Relaxed structures: I4/mmm Sr3Ti2O7(001) on Fd-3m Si(110)

4 cells of Sr3Ti2O7(001) on 3 of Si(110), with [1-10] along [001]; the film is strained by +4.5% and −1.4% in the plane and −0.7% along its normal. The learned potential PET-MAD placed the film on the substrate, for up to three pairs of terminations. DFT then relaxed up to 6 Å on each side of the interface, with the rest of the substrate held and the rest of the film rigid, and the same atoms of each slab alone.

The interface (6 H, 56 O, 72 Si, 24 Sr and 16 Ti atoms), relaxed in r2SCAN+rVV10:
174
Lattice="0 5.431 0 -11.5209 0 0 0 0 56" pbc="T T F"
H -11.513 2.223 6.673
H -7.673 2.223 6.673
H -3.832 2.223 6.673
H -9.589 4.58 6.673
H -5.749 4.58 6.673
H -1.909 4.58 6.673
Si -9.593 0.02 7.888
Si -5.753 0.02 7.888
Si -1.913 0.02 7.888
Si -11.513 1.355 7.889
Si -7.672 1.355 7.889
Si -3.832 1.355 7.889
Si -11.515 2.723 9.789
Si -7.675 2.723 9.789
Si -3.834 2.723 9.789
Si -9.594 4.077 9.787
Si -5.754 4.077 9.787
Si -1.914 4.077 9.787
Si -9.599 0.004 11.702
Si -5.758 0.004 11.702
Si -1.918 0.004 11.702
Si -11.517 1.359 11.701
Si -7.677 1.359 11.701
Si -3.836 1.359 11.701
Si -7.681 2.716 13.616
Si -3.84 2.716 13.616
Si 0 2.716 13.616
Si -9.601 4.073 13.616
Si -5.76 4.073 13.616
Si -1.92 4.073 13.616
Si -9.601 0 15.536
Si -5.76 0 15.536
Si -1.92 0 15.536
Si -7.681 1.358 15.536
Si -3.84 1.358 15.536
Si 0 1.358 15.536
Si -7.681 2.716 17.456
Si -3.84 2.716 17.456
Si 0 2.716 17.456
Si -9.601 4.073 17.456
Si -5.76 4.073 17.456
Si -1.92 4.073 17.456
Si -9.601 0 19.376
Si -5.76 0 19.376
Si -1.92 0 19.376
Si -7.681 1.358 19.376
Si -3.84 1.358 19.376
Si 0 1.358 19.376
Si -7.681 2.716 21.296
Si -3.84 2.716 21.296
Si 0 2.716 21.296
Si -9.601 4.073 21.296
Si -5.76 4.073 21.296
Si -1.92 4.073 21.296
Si -9.601 0 23.216
Si -5.76 0 23.216
Si -1.92 0 23.216
Si -7.681 1.358 23.216
Si -3.84 1.358 23.216
Si 0 1.358 23.216
Si -7.721 2.727 25.118
Si -3.825 2.731 25.136
Si -5.779 4.057 25.137
Si -1.883 4.062 25.118
Si -11.499 2.692 25.18
Si -9.625 4.097 25.179
Si -5.818 0.119 26.971
Si -3.787 1.238 26.969
Si -7.78 1.376 27.026
Si -1.825 5.413 27.024
Si -11.488 1.402 27.179
Si -9.638 5.388 27.178
Si -3.782 2.931 28.497
Si -5.822 3.847 28.487
Si -7.687 2.616 28.969
Si -1.92 4.173 28.964
Si -0.064 2.7 29.2
Si -9.545 4.092 29.2
O -0.189 1.987 30.73
O -9.422 4.807 30.729
Sr -9.212 1.935 31.537
Sr -3.411 2.036 31.51
Sr -6.217 4.779 31.498
Sr -0.408 4.868 31.536
O -5.918 1.921 31.601
O -3.705 4.879 31.599
O -10.568 3.399 33.228
O -7.763 3.396 33.215
O -1.853 3.406 33.215
O -7.763 0.632 33.257
O -10.568 0.682 33.29
O -1.854 0.738 33.256
Ti -6.198 2.039 33.349
Ti -3.438 4.78 33.35
Ti -0.508 2.079 33.483
Ti -9.12 4.729 33.484
O -4.814 3.405 33.57
O -4.806 0.691 33.689
O -0.49 2.078 35.286
O -9.131 4.725 35.287
Sr -9.014 2.029 35.364
O -6.406 2.055 35.383
Sr -3.443 2.053 35.386
O -3.215 4.745 35.384
Sr -6.184 4.759 35.383
Sr -0.614 4.777 35.362
O -10.573 0.686 37.298
O -7.691 0.685 37.298
O -4.812 0.686 37.298
O -1.93 0.685 37.298
Ti -6.251 2.045 37.33
Ti -0.49 2.045 37.33
O -10.571 3.401 37.298
O -7.693 3.401 37.298
O -4.811 3.401 37.298
O -1.932 3.401 37.298
Ti -9.131 4.761 37.33
Ti -3.371 4.761 37.33
Sr -9.13 2.046 39.069
Sr -3.37 2.046 39.069
Sr -6.25 4.761 39.069
Sr -0.49 4.761 39.069
O -6.252 2.045 39.27
O -0.491 2.045 39.27
O -9.132 4.76 39.27
O -3.371 4.76 39.27
O -9.131 2.042 41.541
O -3.371 2.042 41.541
O -6.251 4.758 41.541
O -0.49 4.758 41.541
Sr -6.251 2.046 41.742
Sr -0.491 2.046 41.742
Sr -9.131 4.761 41.742
Sr -3.371 4.761 41.742
O -10.571 0.685 43.514
O -7.693 0.684 43.512
O -4.81 0.685 43.514
O -1.933 0.684 43.512
Ti -9.131 2.044 43.481
Ti -3.371 2.044 43.481
O -10.573 3.4 43.512
O -7.691 3.4 43.514
O -4.813 3.4 43.512
O -1.93 3.4 43.514
Ti -6.251 4.76 43.481
Ti -0.49 4.76 43.481
O -9.137 2.042 45.435
Sr -6.238 2.047 45.419
O -3.376 2.042 45.435
Sr -0.477 2.047 45.419
Sr -9.118 4.763 45.419
O -6.257 4.757 45.435
Sr -3.357 4.763 45.419
O -0.496 4.757 45.435
O -10.572 0.683 47.388
O -7.69 0.688 47.388
O -4.812 0.683 47.388
O -1.93 0.688 47.388
Ti -9.104 2.05 47.43
Ti -3.343 2.05 47.43
O -10.57 3.403 47.388
O -7.692 3.399 47.388
O -4.81 3.403 47.388
O -1.931 3.399 47.388
Ti -6.224 4.765 47.43
Ti -0.463 4.765 47.43
Sr -6.223 2.05 49.097
Sr -0.463 2.05 49.097
Sr -9.104 4.765 49.097
Sr -3.343 4.765 49.097
O -9.143 2.041 49.318
O -3.382 2.041 49.318
O -6.262 4.757 49.318
O -0.502 4.757 49.318

The strained slab of I4/mmm Sr3Ti2O7(001) alone (56 O, 24 Sr and 16 Ti atoms), relaxed in r2SCAN+rVV10:
96
Lattice="0 5.431 0 -11.5209 0 0 0 0 32" pbc="T T F"
O -6.289 2.045 7.086
O -0.529 2.046 7.086
O -9.201 4.761 7.087
O -3.441 4.761 7.087
Sr -9.036 2.045 7.301
Sr -3.276 2.045 7.301
Sr -6.14 4.76 7.301
Sr -0.38 4.761 7.302
O -10.578 0.693 9.028
O -7.697 0.682 9.015
O -4.817 0.693 9.029
O -1.937 0.682 9.016
Ti -6.167 2.045 8.981
Ti -0.406 2.045 8.98
O -10.578 3.398 9.028
O -7.698 3.408 9.015
O -4.817 3.397 9.029
O -1.937 3.408 9.015
Ti -9.046 4.76 8.981
Ti -3.286 4.761 8.981
Sr -9.083 2.045 10.983
O -6.281 2.046 10.965
Sr -3.321 2.045 10.982
O -0.52 2.045 10.965
O -9.149 4.761 10.964
Sr -6.204 4.76 10.982
O -3.388 4.761 10.964
Sr -0.444 4.761 10.982
O -10.574 0.686 12.891
O -7.692 0.686 12.891
O -4.814 0.686 12.891
O -1.932 0.686 12.891
Ti -6.252 2.046 12.924
Ti -0.492 2.046 12.924
O -10.572 3.401 12.891
O -7.694 3.402 12.891
O -4.812 3.401 12.891
O -1.933 3.402 12.891
Ti -9.132 4.761 12.924
Ti -3.372 4.761 12.924
Sr -9.132 2.046 14.662
Sr -3.371 2.046 14.662
Sr -6.251 4.762 14.662
Sr -0.491 4.762 14.662
O -6.253 2.045 14.863
O -0.492 2.045 14.863
O -9.133 4.761 14.863
O -3.373 4.761 14.863
O -9.132 2.042 17.134
O -3.372 2.042 17.134
O -6.252 4.758 17.134
O -0.492 4.758 17.134
Sr -6.252 2.046 17.335
Sr -0.492 2.046 17.335
Sr -9.133 4.761 17.335
Sr -3.372 4.761 17.335
O -10.572 0.685 19.107
O -7.694 0.685 19.105
O -4.812 0.685 19.107
O -1.934 0.685 19.105
Ti -9.132 2.045 19.074
Ti -3.372 2.045 19.074
O -10.575 3.4 19.105
O -7.692 3.401 19.107
O -4.814 3.4 19.105
O -1.932 3.401 19.107
Ti -6.252 4.76 19.074
Ti -0.492 4.76 19.074
O -9.138 2.042 21.028
Sr -6.239 2.048 21.012
O -3.378 2.042 21.028
Sr -0.478 2.048 21.012
Sr -9.119 4.763 21.012
O -6.258 4.758 21.028
Sr -3.359 4.763 21.012
O -0.498 4.758 21.028
O -10.573 0.684 22.981
O -7.691 0.688 22.981
O -4.813 0.684 22.981
O -1.931 0.688 22.981
Ti -9.105 2.05 23.023
Ti -3.345 2.05 23.023
O -10.572 3.404 22.981
O -7.693 3.399 22.981
O -4.811 3.404 22.981
O -1.933 3.399 22.981
Ti -6.225 4.766 23.023
Ti -0.464 4.766 23.023
Sr -6.225 2.05 24.691
Sr -0.464 2.05 24.691
Sr -9.105 4.766 24.691
Sr -3.344 4.766 24.691
O -9.144 2.042 24.911
O -3.383 2.042 24.911
O -6.263 4.757 24.911
O -0.503 4.757 24.911
